Relaxed point defects in InGeTe (R-3m)

Each is one defect in a periodic cell, named by the atoms that it adds and removes. Nearby atoms may have rearranged, and its site needn't be the most stable one. Unless it was free, the lattice is the bulk crystal's, which may come from another functional.

One Te vacancy (Ge20In20Te19), relaxed in r2SCAN+rVV10:
59
Lattice="10.4624 -3.6243 0 -4.185 2.4162 -12.3011 -8.3699 19.3296 -24.6021" pbc="T T T"
In -2.045 16.178 -33.89
In -8.271 19.338 -33.89
Te -6.112 18.122 -32.496
Te -10.497 18.263 -32.513
Te -6.278 15.682 -29.073
Te -2.094 15.729 -29.053
Te -8.349 19.321 -29.07
In -8.368 14.527 -27.578
In -4.183 14.506 -27.607
In 0.003 14.491 -27.644
In -6.253 18.098 -27.638
Ge -2.103 10.867 -24.958
Ge -4.175 14.498 -24.982
Ge 0.011 14.489 -25.025
Ge -6.261 18.114 -25.021
Ge -8.367 14.528 -24.942
Ge 0.001 9.679 -24.207
Ge -6.276 13.301 -24.216
Ge -2.085 13.291 -24.226
Ge 2.106 13.333 -24.215
Ge -4.174 16.91 -24.214
In -4.255 9.578 -21.563
In 0.04 9.744 -21.582
In -2.096 13.267 -21.601
In -6.312 13.358 -21.591
Te -2.064 8.472 -20.156
Te -4.22 12.068 -20.175
Te 0.13 12.241 -20.209
Te 2.093 8.452 -20.147
Te -2.067 6.044 -16.755
Te 4.177 9.643 -16.753
Te 2.071 6.028 -16.712
Te -4.193 9.672 -16.7
Te 0.005 9.668 -16.739
In -4.175 4.835 -15.342
In -0.02 4.815 -15.258
In 4.17 4.829 -15.278
In -2.084 8.454 -15.291
In 2.087 8.452 -15.284
Ge -4.176 4.826 -12.725
Ge 4.18 4.834 -12.653
Ge -2.098 8.456 -12.662
Ge 2.125 1.192 -12.618
Ge -0.023 4.811 -12.621
Ge 4.232 -0.029 -11.92
Ge -2.129 3.593 -11.908
Ge 2.089 3.619 -11.889
Ge 6.27 3.613 -11.922
Ge -0.016 7.238 -11.89
In 4.564 -0.224 -9.289
In -2.52 3.355 -9.286
In 2.046 3.59 -9.263
In 6.237 3.62 -9.299
Te 4.191 2.265 -7.907
Te -0.169 2.439 -7.896
Te -2.21 5.856 -7.902
Te 4.236 -0.009 -4.416
Te 8.36 0.007 -4.447
In 6.32 -1.22 -2.946
